Relaxed point defects in MgSiP2 (I-42d)

Each is one defect in a periodic cell, named by the atoms that it adds and removes. Nearby atoms may have rearranged, and its site needn't be the most stable one. Unless it was free, the lattice is the bulk crystal's, which may come from another functional.

One interstitial Si atom (Mg12P24Si13, charge +4), relaxed in r2SCAN:
49
Lattice="-8.584 2.8613 -5.095 -2.8613 8.584 5.095 2.8613 8.584 -5.095" pbc="T T T"
Mg -5.694 11.465 -10.096
Mg -5.671 8.626 -7.568
P -7.158 12.665 -6.381
P -7.115 6.948 -6.314
P -4.277 10.327 -6.319
Mg -2.852 8.615 -5.143
Si -5.736 11.506 -5.115
Si -5.718 5.757 -5.032
Mg -8.563 8.588 -5.027
Mg -8.382 14.337 -5.016
P -1.131 9.964 -3.865
P -4.581 12.957 -3.858
P -6.87 4.314 -3.78
P -4.52 7.243 -3.823
P -6.926 10.107 -3.826
P -6.866 15.817 -3.762
P 1.242 7.168 -3.738
Mg -2.856 11.457 -3.004
Si -5.783 8.65 -2.64
Si -5.706 2.882 -2.516
Mg -8.5 5.739 -2.491
Mg -2.966 5.776 -2.524
Si 0.018 8.597 -2.529
Mg -8.541 11.438 -2.451
Si -5.704 14.353 -2.528
P -4.237 4.031 -1.261
P -1.382 7.342 -1.29
P -7.167 13.198 -1.264
P -4.276 15.52 -1.251
P -1.421 1.623 -1.242
P -7.085 7.512 -1.248
P -10.09 9.75 -1.249
P -4.185 9.806 -1.174
P -1.503 13.06 -1.174
Si -2.852 11.43 -0.201
Mg -5.724 5.717 -0.082
Si -2.821 2.841 0.007
Si -2.848 8.388 0.011
Si -8.574 8.631 0.013
Mg -5.906 11.464 0.042
Si -2.831 14.46 0.037
P -1.763 10.06 1.225
P -3.932 12.806 1.231
P -1.611 4.226 1.293
P -4.076 7.06 1.301
P -7.41 10.006 1.333
Si -2.773 5.661 2.472
Mg -5.71 8.573 2.536
Si -2.838 11.44 2.759

One interstitial Si atom (Mg12P24Si13, charge +3, atomic moments summing to 0.5 μB), relaxed in r2SCAN:
49
Lattice="-8.584 2.8613 -5.095 -2.8613 8.584 5.095 2.8613 8.584 -5.095" pbc="T T T"
Mg -5.685 11.461 -10.112
Mg -5.684 8.616 -7.583
Si -2.846 11.459 -7.607
P -7.16 12.638 -6.381
P -7.107 6.945 -6.297
P -4.28 10.303 -6.327
Mg -2.861 8.598 -5.124
Si -5.732 11.485 -5.11
Mg -8.416 14.345 -5.071
Si -5.706 5.743 -5.029
Mg -8.568 8.591 -5.024
P -1.136 9.964 -3.87
P -4.577 12.947 -3.864
P -6.874 4.311 -3.774
P -4.521 7.215 -3.8
P 1.24 7.155 -3.774
P -6.906 10.073 -3.815
P -6.886 15.806 -3.781
Mg -2.851 11.459 -2.938
Si -5.776 8.612 -2.589
Mg -8.538 5.731 -2.507
Mg -2.946 5.755 -2.506
Si 0.017 8.581 -2.549
Mg -8.512 11.443 -2.461
Si -5.711 14.349 -2.544
P -1.386 7.349 -1.29
P -7.133 7.465 -1.253
P -10.036 9.794 -1.255
P -4.182 9.816 -1.264
P -1.499 13.075 -1.271
P -7.144 13.188 -1.254
P -4.282 15.519 -1.267
P -1.424 1.647 -1.217
P -4.262 4.039 -1.244
Mg -5.727 5.739 -0.052
Si -2.85 11.436 -0.146
Si -2.834 2.864 0.025
Si -2.852 8.44 -0.016
Si -8.576 8.628 0.008
Mg -5.862 11.445 0.022
Si -2.827 14.429 -0.003
P -1.635 4.264 1.304
P -4.065 7.111 1.293
P -7.401 10.01 1.325
P -1.73 10.046 1.276
P -3.953 12.839 1.279
Si -2.786 5.722 2.508
Mg -5.706 8.592 2.551
Si -2.834 11.447 2.764

P in place of one Mg atom (Mg11P25Si12, charge +3), relaxed in r2SCAN:
48
Lattice="-8.584 2.8613 -5.095 -2.8613 8.584 5.095 2.8613 8.584 -5.095" pbc="T T T"
Mg -5.675 8.572 -7.553
Si -2.894 11.313 -7.588
Mg -5.799 14.349 -7.625
P -7.182 6.89 -6.37
P -7.121 12.663 -6.329
P -4.291 10.205 -6.245
Si -5.777 5.673 -5.162
Si -5.724 11.462 -5.055
Mg -8.556 14.356 -5.116
Si -0.015 11.421 -5.012
Si -5.768 17.222 -5
Mg -2.93 8.476 -4.932
P -7.086 4.145 -3.866
P 1.374 7.264 -3.885
P -6.938 10.009 -3.841
P -1.185 9.987 -3.805
P -4.529 12.911 -3.824
P -6.935 15.766 -3.78
P -4.695 6.988 -3.694
Mg -2.835 5.684 -2.557
Mg -8.545 11.505 -2.601
Mg -2.875 11.46 -2.585
Mg -2.898 17.097 -2.583
Si -5.793 8.599 -2.543
Si 0.069 8.669 -2.54
Si -5.715 14.326 -2.543
P -1.383 7.391 -1.375
P -4.244 3.974 -1.317
P -7.288 7.493 -1.286
P -4.293 9.766 -1.334
P -7.142 13.117 -1.27
P -1.412 13.133 -1.327
P -1.311 1.527 -1.215
P -10.154 9.954 -1.217
P -4.314 15.509 -1.213
Mg -5.753 5.737 -0.083
Si -2.826 8.599 -0.101
Si -2.805 14.31 -0.078
Mg -0.014 5.738 -0.034
Mg -5.661 11.48 -0.03
P -0.008 17.164 -0.004
P -4.069 7.192 1.151
P -1.619 9.998 1.181
P -1.678 4.348 1.268
P -7.371 10.049 1.273
P -3.954 12.905 1.299
Si -2.961 5.786 2.476
Si -2.751 11.387 2.49

P in place of one Mg atom (Mg11P25Si12, charge +1), loosely relaxed in r2SCAN:
48
Lattice="-8.584 2.8613 -5.095 -2.8613 8.584 5.095 2.8613 8.584 -5.095" pbc="T T T"
Mg -5.656 8.594 -7.651
Si -2.933 11.352 -7.677
Mg -5.819 14.283 -7.744
P -7.166 6.922 -6.432
P -4.31 10.236 -6.307
P -7.149 12.678 -6.32
Si -5.806 5.666 -5.191
Si -5.739 11.451 -5.059
Mg -2.888 8.541 -5.035
Mg -8.585 14.315 -5.013
Mg -2.882 14.321 -5.03
Si -5.631 17.062 -5.037
P -7.124 4.087 -3.974
P 1.393 7.309 -3.911
P -4.643 7.053 -3.845
P -6.943 9.991 -3.822
P -1.207 10.077 -3.849
P -4.529 12.846 -3.762
P -6.866 15.703 -3.764
Mg -2.875 5.733 -2.6
Si -5.758 8.541 -2.566
Si 0.062 8.71 -2.607
Mg -8.595 11.418 -2.529
Mg -2.867 11.428 -2.488
Si -5.702 14.275 -2.499
Mg -2.808 17.222 -2.449
P -4.422 4.127 -1.375
P -1.392 7.428 -1.391
P -7.169 7.311 -1.324
P -4.314 9.721 -1.282
P -7.16 13.08 -1.261
P -1.384 13.126 -1.265
P -4.276 15.506 -1.241
P -1.476 1.795 -1.128
P -9.956 9.731 -1.105
Mg -0.013 5.748 -0.068
Si -2.985 3.013 -0.03
Si -2.835 8.576 -0.03
Mg -5.689 11.447 0.012
Si -2.778 14.352 -0.046
P -1.711 4.381 1.242
P -4.027 7.192 1.305
P -7.352 9.981 1.299
P -1.69 9.997 1.299
P -3.984 12.943 1.266
Si -2.845 5.771 2.584
Si -2.893 11.443 2.553
P -2.809 8.501 4.864

P in place of one Mg atom (Mg11P25Si12, charge +2, atomic moments summing to 0.5 μB), loosely relaxed in r2SCAN:
48
Lattice="-8.584 2.8613 -5.095 -2.8613 8.584 5.095 2.8613 8.584 -5.095" pbc="T T T"
Mg -5.807 14.318 -7.67
Mg -5.66 8.574 -7.581
Si -2.914 11.336 -7.633
P -7.18 6.9 -6.395
P -4.298 10.228 -6.271
P -7.134 12.667 -6.317
Si -5.796 5.665 -5.17
Si -0.069 11.517 -5.084
Mg -8.572 14.332 -5.057
Mg -2.892 14.317 -5.098
Mg -2.901 8.517 -4.985
Si -5.731 11.456 -5.046
Si -5.704 17.139 -5.017
P -7.11 4.113 -3.907
P 1.398 7.278 -3.886
P -4.665 7.03 -3.782
P -6.943 9.999 -3.827
P -1.183 10.036 -3.832
P -4.527 12.876 -3.781
P -6.9 15.731 -3.765
Mg -2.86 5.715 -2.586
Si -5.774 8.567 -2.554
Si 0.07 8.689 -2.574
Mg -8.571 11.463 -2.566
Mg -2.866 11.438 -2.532
Si -5.707 14.299 -2.515
Mg -2.863 17.153 -2.54
P -1.387 7.412 -1.387
P -4.346 4.063 -1.35
P -7.223 7.399 -1.295
P -4.305 9.742 -1.303
P -7.155 13.099 -1.264
P -1.395 13.127 -1.295
P -1.447 1.697 -1.226
P -10.037 9.82 -1.172
P -4.29 15.512 -1.229
Mg -0.014 5.746 -0.053
Si -2.831 8.584 -0.064
Si -2.783 14.339 -0.062
Mg -5.676 11.466 -0.011
P -1.687 4.358 1.25
P -4.044 7.184 1.23
P -1.662 9.997 1.246
P -7.367 10.02 1.278
P -3.97 12.934 1.274
Si -2.898 5.768 2.525
Si -2.832 11.425 2.513
P -2.821 8.527 4.99

Mg in place of one P atom (Mg13P23Si12, charge +1), loosely relaxed in r2SCAN:
48
Lattice="-8.584 2.8613 -5.095 -2.8613 8.584 5.095 2.8613 8.584 -5.095" pbc="T T T"
Mg -5.628 8.677 -7.677
Si -3.035 11.521 -7.327
P -7.201 7.095 -6.54
P -7.031 12.572 -6.362
P -4.24 10.113 -6.112
Si -5.915 5.833 -5.222
Mg -8.474 14.319 -5.156
Si -5.691 11.37 -4.996
Si 0.053 11.442 -5.01
Mg -2.809 8.461 -4.898
Mg -2.795 14.307 -4.925
Mg -6.497 3.371 -4.707
P -4.627 7.056 -3.801
P 1.205 7.153 -3.84
P -6.917 9.966 -3.767
P -1.131 10.009 -3.75
P -6.873 15.767 -3.828
P -4.509 12.839 -3.743
Mg -8.511 11.549 -2.715
Mg -8.301 5.514 -2.587
Si -5.682 14.343 -2.563
Mg -2.914 5.677 -2.548
Si -5.704 8.536 -2.522
Si 0.052 8.577 -2.521
Mg -2.822 11.43 -2.477
P -1.392 1.756 -1.289
P -1.452 7.401 -1.292
P -9.856 9.816 -1.284
P -1.358 13.165 -1.257
P -7.221 13.255 -1.323
P -4.24 15.562 -1.304
P -7.083 7.344 -1.213
P -4.32 9.757 -1.231
P -4.255 4.049 -1.143
Mg -0.698 16.586 -0.868
Mg -5.792 11.52 -0.113
Mg -0.017 5.748 -0.007
Si -8.515 8.572 0.037
Si -2.832 8.623 0.008
Si -2.861 14.327 -0.012
P -1.652 10.097 1.215
P -4.104 12.894 1.178
P -7.527 10.21 1.267
P -1.524 4.215 1.359
P -3.954 7.222 1.423
Mg -5.842 8.784 2.437
Si -2.869 11.531 2.465
Si -2.742 5.69 2.554

Mg in place of one P atom (Mg13P23Si12, charge +3), loosely relaxed in r2SCAN:
48
Lattice="-8.584 2.8613 -5.095 -2.8613 8.584 5.095 2.8613 8.584 -5.095" pbc="T T T"
Mg -5.731 11.407 -10.046
Mg -5.666 8.519 -7.862
Si -2.908 11.328 -7.6
Mg -6.373 14.831 -6.864
P -7.255 6.951 -6.487
P -4.322 10.098 -6.382
P -7.139 12.518 -6.448
Si -5.548 6.033 -5.558
Si -5.73 11.35 -5.155
Mg -2.766 8.531 -5.123
Mg -2.76 14.25 -4.885
P -6.856 15.602 -4.045
P -4.564 7.061 -3.861
P -6.943 9.981 -3.866
P -1.153 9.992 -3.852
P -4.519 12.76 -3.893
P 1.126 7.068 -3.849
Mg -6.374 5.317 -2.906
Si -5.668 14.232 -2.687
Mg -2.832 5.596 -2.57
Si -0.035 8.515 -2.596
Si -5.708 8.616 -2.632
Mg -8.63 11.384 -2.609
Mg -2.829 11.402 -2.585
Mg -2.836 17.213 -2.431
P -7.18 13.103 -1.429
P -4.308 15.423 -1.35
P -4.33 3.983 -1.253
P -6.995 7.35 -1.275
P -1.504 7.365 -1.342
P -4.299 9.757 -1.339
P -1.411 13.093 -1.313
P -1.339 1.698 -1.163
P -9.981 9.789 -1.199
Si -2.913 8.549 -0.054
Mg -5.764 11.417 -0.089
Si -2.889 14.23 -0.071
Mg -0.047 5.768 -0.046
Si -8.514 8.587 -0.006
Mg -0.134 11.283 -0.035
Si -2.811 2.875 0.059
P -4.084 12.796 1.187
P -1.672 4.374 1.301
P -4.067 7.226 1.336
P -1.72 9.923 1.251
P -7.36 10.006 1.281
Si -2.904 11.375 2.449
Si -2.883 5.797 2.573

Mg in place of one P atom (Mg13P23Si12, charge +5), relaxed in r2SCAN:
48
Lattice="-8.584 2.8613 -5.095 -2.8613 8.584 5.095 2.8613 8.584 -5.095" pbc="T T T"
Mg -5.698 8.518 -7.701
Mg -5.947 14.535 -7.35
Si -2.55 11.042 -7.092
P -7.333 6.903 -6.39
P -7.101 12.579 -6.359
P -4.345 10.186 -6.321
Si -5.567 6.119 -5.497
Si -5.697 11.463 -5.022
Si 0.083 11.499 -4.96
Si -5.693 17.155 -5.048
Mg -2.829 8.52 -4.875
Mg -2.869 14.348 -4.936
P -6.89 9.953 -3.913
P -6.883 15.7 -3.862
P -4.635 7.006 -3.755
P -1.104 10.035 -3.78
P 1.102 7.034 -3.689
P -4.477 12.822 -3.738
Mg -8.614 11.426 -2.939
Mg -2.828 5.64 -2.561
Si -5.763 8.589 -2.576
Si -5.618 14.343 -2.613
Si -0.009 8.572 -2.501
Mg -2.739 11.46 -2.48
Mg -2.874 17.221 -2.465
P -7.259 13.146 -1.459
P -4.295 9.758 -1.39
P -1.516 7.418 -1.32
P -1.411 1.753 -1.216
P -7.098 7.424 -1.202
P -9.896 9.896 -1.225
P -1.371 13.215 -1.231
P -4.331 15.518 -1.223
P -4.275 4.082 -1.107
Mg -0.489 16.837 -0.266
Mg -5.619 11.488 -0.193
Mg -0.062 5.819 -0.072
Si -2.927 8.606 -0.06
Mg 0.007 11.439 -0.058
Si -2.9 14.286 0.012
Mg -8.775 11.815 0.068
P -1.719 10.043 1.14
P -4.103 12.833 1.211
P -1.636 4.436 1.33
P -4.069 7.258 1.332
P -7.373 10.128 1.284
Si -2.913 11.389 2.423
Si -2.887 5.841 2.564

Mg in place of one P atom (Mg13P23Si12, charge -1), loosely relaxed in r2SCAN:
48
Lattice="-8.584 2.8613 -5.095 -2.8613 8.584 5.095 2.8613 8.584 -5.095" pbc="T T T"
Mg -5.651 8.688 -7.733
Si -3.031 11.536 -7.275
P -7.18 7.106 -6.51
P -7.01 12.566 -6.418
P -4.281 10.105 -6.124
Si -5.836 5.966 -5.095
Mg -2.858 14.293 -5.058
Mg -2.751 8.513 -4.964
Si -5.735 11.371 -5.006
Mg -6.277 3.505 -4.608
P 1.145 7.111 -3.874
P -6.931 15.728 -3.876
P -1.099 9.992 -3.77
P -4.538 12.839 -3.778
P -4.506 7.207 -3.746
P -6.953 10.002 -3.719
Mg -8.125 5.203 -2.887
Mg -8.611 11.518 -2.598
Si -5.74 14.317 -2.584
Mg -2.906 5.684 -2.49
Si 0.058 8.536 -2.528
Si -5.72 8.574 -2.481
Mg -2.844 11.406 -2.539
P -1.478 1.734 -1.46
P -4.279 15.535 -1.364
P -7.17 7.33 -1.305
P -1.43 7.405 -1.256
P -10.059 9.827 -1.266
P -1.419 13.133 -1.323
P -7.24 13.266 -1.254
P -4.33 9.793 -1.199
P -4.232 3.996 -1.106
Mg 0.077 11.429 -0.16
Si -2.888 14.318 -0.074
Mg -0.296 17.161 -0.127
Si -8.615 8.581 -0.043
Si -2.852 8.604 0.005
Mg -5.81 11.496 -0.004
Si -2.749 2.831 0.062
Mg -0.03 5.718 0.055
P -1.648 10.087 1.205
P -4.103 12.905 1.193
P -3.986 7.129 1.259
P -7.583 10.145 1.284
P -1.498 4.142 1.398
Mg -5.752 8.642 2.371
Si -2.776 5.667 2.507
Si -2.852 11.534 2.467

Mg in place of one P atom (Mg13P23Si12, charge -3), loosely relaxed in r2SCAN:
48
Lattice="-8.584 2.8613 -5.095 -2.8613 8.584 5.095 2.8613 8.584 -5.095" pbc="T T T"
Mg -5.604 8.67 -7.769
Si -3.578 12.241 -6.725
P -7.186 7.094 -6.537
P -7.033 12.622 -6.463
P -4.338 10.218 -6.169
Mg -8.501 14.271 -5.175
Mg -8.589 8.604 -5.065
Mg -2.771 8.586 -5.115
Mg -2.857 14.285 -5.099
Si -6.031 5.911 -4.975
Si -5.8 11.381 -4.989
Mg -6.051 3.358 -4.176
P 1.198 7.147 -3.915
P -4.534 7.288 -3.885
P -1.109 10.012 -3.865
P -4.556 12.86 -3.811
P -6.847 15.663 -3.841
P -7.039 10.068 -3.641
Mg -8.053 5.358 -2.912
Mg -2.927 5.765 -2.627
Si 0.067 8.575 -2.579
Mg -2.865 11.397 -2.621
Si 0.071 14.169 -2.604
Si -5.714 8.599 -2.527
Si -5.719 14.234 -2.469
Mg -8.734 11.509 -2.33
P -1.424 1.692 -1.405
P -7.128 7.273 -1.414
P -4.206 4.03 -1.31
P -1.405 7.395 -1.322
P -4.265 9.789 -1.263
P -1.435 13.056 -1.332
P -4.228 15.513 -1.348
P -10.055 9.633 -1.25
P -7.356 13.242 -1.121
Si -2.795 2.874 -0.057
Si -8.488 8.463 -0.083
Mg -5.813 11.417 -0.064
Si -2.854 14.299 -0.062
Si -2.829 8.573 -0.03
P -7.434 9.919 1.183
P -1.65 10.032 1.235
P -4.103 12.88 1.169
P -1.537 4.146 1.299
P -3.966 7.096 1.252
Mg -5.703 8.602 2.398
Si -2.864 11.517 2.466
Mg -2.906 8.573 4.957

Mg in place of one P atom (Mg13P23Si12, charge +2, atomic moments summing to 0.4 μB), relaxed in r2SCAN:
48
Lattice="-8.584 2.8613 -5.095 -2.8613 8.584 5.095 2.8613 8.584 -5.095" pbc="T T T"
Mg -5.665 8.563 -7.936
Si -2.906 11.302 -7.559
Mg -6.34 14.787 -6.833
P -7.201 7.037 -6.638
P -4.329 10.067 -6.366
P -7.166 12.501 -6.396
Si -5.774 5.862 -5.439
Mg -2.79 8.502 -5.098
Si -5.736 11.32 -5.131
Mg -8.506 2.924 -4.984
Si 0.054 11.453 -5.01
Mg -2.766 14.221 -4.869
P -6.839 15.614 -4.056
P -4.575 7.056 -3.904
P 1.153 7.159 -3.924
P -6.952 9.944 -3.855
P -4.541 12.75 -3.864
P -1.181 10.001 -3.829
Mg -6.318 5.267 -2.912
Si -5.706 14.233 -2.661
Mg -2.866 5.623 -2.599
Si -0.035 8.521 -2.601
Si -5.686 8.57 -2.645
Mg -8.612 11.4 -2.628
Mg -2.848 11.405 -2.545
Mg -2.801 17.218 -2.434
P -7.215 13.121 -1.419
P -4.306 15.448 -1.375
P -6.98 7.33 -1.268
P -1.494 7.353 -1.342
P -4.313 9.736 -1.323
P -1.408 13.111 -1.303
P -1.333 1.734 -1.176
P -4.309 3.972 -1.243
P -9.955 9.794 -1.196
Mg -0.019 5.709 -0.088
Si -2.906 8.542 -0.051
Mg -5.794 11.439 -0.125
Si -2.885 14.279 -0.082
Si -8.482 8.584 -0.009
Mg -0.144 11.307 0.004
P -4.102 12.833 1.143
P -1.639 4.349 1.328
P -4.049 7.199 1.336
P -1.749 9.939 1.264
P -7.343 10.005 1.295
Si -2.915 11.448 2.445
Si -2.851 5.787 2.581

Mg in place of one P atom (Mg13P23Si12, charge +4, atomic moments summing to 0.3 μB), relaxed in r2SCAN:
48
Lattice="-8.584 2.8613 -5.095 -2.8613 8.584 5.095 2.8613 8.584 -5.095" pbc="T T T"
Mg -5.689 8.531 -7.702
Mg -5.876 14.467 -7.462
Si -2.61 11.101 -7.199
P -7.275 6.96 -6.442
P -7.096 12.592 -6.374
P -4.339 10.183 -6.313
Si -5.683 5.979 -5.342
Si -5.695 17.128 -5.067
Si -5.704 11.458 -5.032
Si 0.065 11.493 -4.987
Mg -2.865 14.337 -4.967
Mg -2.819 8.534 -4.927
P -6.899 9.967 -3.893
P -6.889 15.699 -3.854
P -4.601 7.069 -3.78
P -1.123 10.041 -3.784
P -4.488 12.83 -3.751
P 1.108 7.057 -3.707
Mg -8.592 11.455 -2.862
Mg -2.847 5.672 -2.568
Si -5.743 8.593 -2.575
Si -5.653 14.324 -2.593
Si -0.009 8.581 -2.509
Mg -2.765 11.46 -2.483
Mg -2.857 17.201 -2.475
P -4.297 9.765 -1.353
P -7.249 13.153 -1.401
P -1.501 7.422 -1.311
P -1.417 1.752 -1.232
P -4.282 4.077 -1.151
P -7.104 7.406 -1.24
P -9.899 9.879 -1.221
P -1.378 13.205 -1.235
P -4.323 15.51 -1.24
Mg -5.647 11.49 -0.165
Mg -0.449 16.878 -0.246
Mg -0.049 5.797 -0.072
Mg 0.013 11.442 -0.057
Si -2.909 8.609 -0.042
Si -2.898 14.291 0.011
Mg -8.828 11.844 0.198
P -1.71 10.048 1.172
P -4.103 12.847 1.22
P -1.641 4.411 1.317
P -4.057 7.236 1.322
P -7.354 10.07 1.267
Si -2.896 11.423 2.454
Si -2.872 5.828 2.572

Mg in place of one P atom (Mg13P23Si12, charge -2, atomic moments summing to 0.3 μB), loosely relaxed in r2SCAN:
48
Lattice="-8.584 2.8613 -5.095 -2.8613 8.584 5.095 2.8613 8.584 -5.095" pbc="T T T"
Mg -5.6 8.659 -7.742
Si -3.605 12.243 -6.72
P -7.181 7.077 -6.534
P -7.053 12.608 -6.439
P -4.334 10.215 -6.164
Mg -8.504 14.291 -5.178
Si -5.948 5.851 -5.093
Mg -2.795 8.576 -5.084
Mg -2.863 14.29 -5.09
Si -5.795 11.373 -4.988
Mg -5.98 3.395 -4.133
P 1.179 7.126 -3.869
P -4.568 7.228 -3.897
P -1.117 10.01 -3.851
P -6.844 15.692 -3.861
P -4.554 12.851 -3.796
P -7.029 10.031 -3.681
Mg -8.141 5.373 -2.818
Mg -2.939 5.745 -2.614
Si 0.047 8.572 -2.563
Mg -2.85 11.414 -2.61
Si -5.724 8.574 -2.549
Si -5.708 14.26 -2.517
Mg -8.677 11.503 -2.44
P -7.133 7.275 -1.412
P -1.406 1.698 -1.348
P -4.231 4.024 -1.302
P -1.427 7.384 -1.326
P -4.253 9.763 -1.315
P -1.423 13.087 -1.329
P -4.251 15.507 -1.319
P -10.022 9.695 -1.25
P -7.273 13.224 -1.201
Si -8.477 8.49 -0.092
Mg -5.766 11.397 -0.111
Si -2.861 14.288 -0.053
Mg -0.09 17.12 -0.1
Si -2.808 2.884 -0.026
Mg -0.018 5.733 0.009
Si -2.841 8.572 -0.036
P -7.403 9.94 1.156
P -1.66 10.04 1.219
P -4.11 12.874 1.181
P -1.552 4.178 1.317
P -3.991 7.127 1.262
Mg -5.719 8.62 2.443
Si -2.798 5.65 2.504
Si -2.865 11.508 2.469

Mg in place of one Si atom (Mg13P24Si11, charge -2), relaxed in r2SCAN:
48
Lattice="-8.584 2.8613 -5.095 -2.8613 8.584 5.095 2.8613 8.584 -5.095" pbc="T T T"
Mg -5.738 11.436 -10.134
Mg -5.692 8.592 -7.732
Mg -5.761 14.274 -7.667
P -4.209 10.204 -6.584
P -7.309 12.745 -6.465
P -7.162 6.931 -6.412
Si -5.731 5.739 -5.13
Mg -2.961 8.653 -5.141
Mg -5.726 11.445 -5.103
Si -0.042 11.471 -5.104
Si -5.68 17.123 -5.094
Mg -2.85 14.217 -4.997
Mg -8.574 14.298 -5.047
P -6.876 4.285 -3.861
P -1.293 10.058 -3.884
P -4.558 7.154 -3.841
P 1.132 7.198 -3.776
P -6.851 15.706 -3.82
P -7.003 9.876 -3.697
P -4.428 12.916 -3.617
Si -5.664 2.799 -2.642
Mg -2.865 5.732 -2.596
Si -0.084 8.689 -2.574
Si -5.797 8.499 -2.52
Mg -8.567 11.392 -2.501
Si -5.63 14.344 -2.511
Si 0.015 14.291 -2.509
Mg -2.873 17.182 -2.53
Mg -2.834 11.458 -2.433
P -4.287 4.052 -1.334
P -1.447 7.404 -1.293
P -4.283 9.679 -1.286
P -7.154 13.175 -1.313
P -1.435 1.691 -1.246
P -7.141 7.272 -1.209
P -10.021 9.746 -1.205
P -1.399 13.15 -1.175
P -4.307 15.567 -1.172
Mg -5.68 11.459 -0.164
Mg -0.001 5.739 -0.002
Si -2.875 8.538 0.023
Si -2.865 14.353 0.029
P -1.687 4.313 1.246
P -7.289 10.024 1.153
P -4.056 12.854 1.233
P -4.053 7.129 1.329
P -1.677 9.975 1.302
Si -2.87 11.432 2.534

Mg in place of one Si atom (Mg13P24Si11, charge -1, atomic moments summing to 0.5 μB), relaxed in r2SCAN:
48
Lattice="-8.584 2.8613 -5.095 -2.8613 8.584 5.095 2.8613 8.584 -5.095" pbc="T T T"
Mg -5.735 11.435 -10.149
Mg -5.717 8.579 -7.725
P -4.201 10.209 -6.593
P -7.32 12.761 -6.518
P -7.162 6.929 -6.401
Si -5.726 5.741 -5.127
Mg -2.959 8.642 -5.126
Mg -5.729 11.436 -5.088
Mg -2.826 14.237 -5.01
Mg -8.591 14.293 -5.02
P -6.864 4.27 -3.876
P -1.288 10.072 -3.871
P -4.559 7.159 -3.838
P 1.138 7.193 -3.789
P -6.847 15.706 -3.82
P -7.037 9.885 -3.685
P -4.445 12.955 -3.649
Si -5.643 2.805 -2.655
Mg -8.564 5.689 -2.597
Mg -2.868 5.729 -2.6
Si -0.102 8.645 -2.589
Si -5.787 8.513 -2.526
Mg -8.583 11.41 -2.475
Si 0.012 14.288 -2.504
Si -5.64 14.36 -2.487
Mg -2.856 17.171 -2.536
Mg -2.854 11.46 -2.447
P -4.287 4.053 -1.328
P -1.45 7.389 -1.284
P -4.29 9.696 -1.288
P -7.147 13.177 -1.3
P -1.433 1.679 -1.249
P -7.139 7.287 -1.218
P -10.024 9.735 -1.201
P -1.416 13.141 -1.187
P -4.298 15.578 -1.17
Mg -5.681 11.465 -0.138
Si -2.894 2.879 -0.02
Mg -0.01 5.718 0.006
Si -8.539 8.544 0.002
Si -2.871 8.55 0.014
Si -2.873 14.347 0.03
P -7.28 10.01 1.16
P -4.051 12.856 1.244
P -1.697 4.292 1.267
P -4.035 7.129 1.316
P -1.684 9.973 1.312
Si -2.872 11.434 2.544
